Relaxed point defects in ScTaHf2C4 (R-3m)

Each is one defect in a periodic cell, named by the atoms that it adds and removes. Nearby atoms may have rearranged, and its site needn't be the most stable one. Unless it was free, the lattice is the bulk crystal's, which may come from another functional.

O in place of one C atom (C55Hf28OSc14Ta14), relaxed in r2SCAN:
112
Lattice="-1.6208 -8.4218 0 -8.1039 -2.8073 0 -1.6208 -17.7794 -21.3478" pbc="T T T"
C -4.84 -23.419 -21.346
Sc -8.101 -25.264 -20.049
Sc -4.867 -25.26 -20.049
Sc -9.722 -22.466 -20.049
Sc -6.481 -22.457 -20.04
Sc -3.239 -22.457 -20.04
Sc -8.094 -19.645 -20.05
Sc -4.859 -19.649 -20.04
C -8.111 -21.517 -18.56
C -3.232 -18.708 -18.56
C -1.619 -15.917 -18.56
C -9.722 -24.327 -18.546
C -6.481 -24.33 -18.546
C -4.861 -21.521 -18.543
C -6.484 -18.714 -18.546
Ta -8.104 -23.396 -17.396
Ta -4.864 -23.393 -17.393
Ta -9.722 -20.586 -17.401
Ta -6.477 -20.581 -17.394
Ta -3.236 -20.591 -17.393
Ta -8.097 -17.78 -17.396
Ta -4.86 -17.774 -17.396
C -9.723 -22.459 -16.078
C -6.481 -22.457 -16.083
C -8.099 -19.65 -16.079
C -4.86 -19.65 -16.083
C -6.481 -16.843 -16.082
C -3.241 -16.841 -16.079
C -1.619 -14.036 -16.082
Hf -8.103 -21.522 -14.721
Hf -9.722 -18.714 -14.72
Hf -6.483 -18.714 -14.717
Hf -3.239 -18.714 -14.721
Hf -8.102 -15.906 -14.717
Hf -4.86 -15.908 -14.717
Hf -3.24 -13.099 -14.715
C -9.723 -20.586 -13.379
C -6.481 -20.586 -13.38
C -8.101 -17.779 -13.38
C -4.86 -17.778 -13.379
C -6.481 -14.972 -13.379
C -3.24 -14.971 -13.38
C -1.619 -12.164 -13.38
Hf -8.103 -19.65 -12.02
Hf -9.723 -16.843 -12.02
Hf -6.482 -16.843 -12.02
Hf -3.24 -16.843 -12.02
Hf -8.102 -14.035 -12.02
Hf -4.861 -14.036 -12.02
Hf -3.24 -11.228 -12.02
C -9.723 -18.714 -10.673
C -8.103 -15.907 -10.673
C -4.861 -15.907 -10.672
C -6.481 -13.1 -10.674
C -3.239 -13.1 -10.673
C -4.86 -10.292 -10.673
C -1.619 -10.293 -10.673
Hf -8.101 -17.778 -9.325
Hf -6.48 -14.971 -9.325
Hf -3.24 -14.972 -9.326
Hf -8.102 -12.163 -9.325
Hf -4.86 -12.164 -9.326
Hf -1.619 -12.164 -9.326
Hf -3.239 -9.357 -9.325
C -9.722 -16.842 -7.966
C -8.102 -14.036 -7.966
C -4.861 -14.035 -7.967
C -6.481 -11.228 -7.967
C -3.24 -11.228 -7.967
C -4.861 -8.421 -7.966
C -1.619 -8.421 -7.967
Hf -8.102 -15.907 -6.631
Hf -6.482 -13.099 -6.629
Hf -3.239 -13.101 -6.629
Hf -8.102 -10.293 -6.625
Hf -4.859 -10.292 -6.629
Hf -1.619 -10.292 -6.626
Hf -3.239 -7.485 -6.625
C -9.723 -14.97 -5.264
C -8.1 -12.165 -5.267
C -4.86 -12.164 -5.264
C -6.482 -9.357 -5.264
C -3.242 -9.357 -5.268
C -4.86 -6.549 -5.264
C -1.618 -6.547 -5.268
Ta -6.482 -11.232 -3.951
Ta -3.244 -11.226 -3.951
Ta -8.105 -8.416 -3.954
Ta -4.865 -8.424 -3.953
Ta -6.477 -5.613 -3.953
Ta -3.237 -5.61 -3.951
Ta -1.62 -8.42 -3.945
C -9.723 -13.09 -2.786
C -8.109 -10.297 -2.786
C -4.857 -10.292 -2.8
C -6.48 -7.484 -2.803
C -3.229 -7.489 -2.786
C -4.86 -4.675 -2.8
C -1.619 -4.679 -2.8
Sc -6.481 -9.356 -1.307
Sc -3.247 -9.361 -1.297
Sc -8.102 -6.548 -1.306
Sc -4.859 -6.549 -1.306
Sc -1.619 -6.54 -1.297
Sc -6.473 -3.746 -1.297
Sc -3.239 -3.741 -1.298
C -8.114 -8.45 0
C -4.827 -8.416 0
C -6.499 -5.586 0
O -8.099 -2.805 0.002
C -4.892 -2.809 0.002
C -1.605 -2.776 0.002
